Relaxed crystal structures

Be4As2Te (P42/nmc), relaxed in r2SCAN+rVV10:
{"group": "P4_2/nmc", "origin": 1, "cell": {"a": 3.797, "c": 16.353}, "sites": [["Te", "2a", 0, 0, 0], ["Be", "4d", 0, 0.5, 0.0886], ["Be", "4d", 0, 0.5, 0.2565], ["As", "4c", 0, 0, 0.3312]]}

Be4As2Te (P42/nmc), relaxed in r2SCAN:
{"group": "P4_2/nmc", "origin": 1, "cell": {"a": 3.806, "c": 16.403}, "sites": [["Te", "2a", 0, 0, 0], ["Be", "4d", 0, 0.5, 0.0886], ["Be", "4d", 0, 0.5, 0.2566], ["As", "4c", 0, 0, 0.3309]]}

Be4P2Te (P42/nmc), relaxed in r2SCAN+rVV10:
{"group": "P4_2/nmc", "origin": 1, "cell": {"a": 3.697, "c": 15.974}, "sites": [["Te", "2a", 0, 0, 0], ["Be", "4d", 0, 0.5, 0.0928], ["Be", "4d", 0, 0.5, 0.2562], ["P", "4c", 0, 0, 0.3286]]}

Be4P2Te (I-4m2), relaxed in r2SCAN+rVV10:
{"group": "I-4m2", "cell": {"a": 3.678, "c": 16.07}, "sites": [["Te", "2a", 0, 0, 0], ["Be", "4f", 0, 0.5, 0.0925], ["Be", "2c", 0, 0.5, 0.25], ["Be", "2d", 0, 0.5, 0.75], ["P", "4e", 0, 0, 0.3282]]}

Be4P2Te (P3m1), relaxed in r2SCAN+rVV10:
{"group": "P3m1", "cell": {"a": 3.7, "c": 9.24}, "sites": [["Te", "1a", 0, 0, 0], ["Be", "1b", "1/3", "2/3", 0.1042], ["P", "1b", "1/3", "2/3", 0.3342], ["Be", "1c", "2/3", "1/3", 0.3995], ["Be", "1b", "1/3", "2/3", 0.5544], ["P", "1c", "2/3", "1/3", 0.6545], ["Be", "1a", 0, 0, 0.742]]}
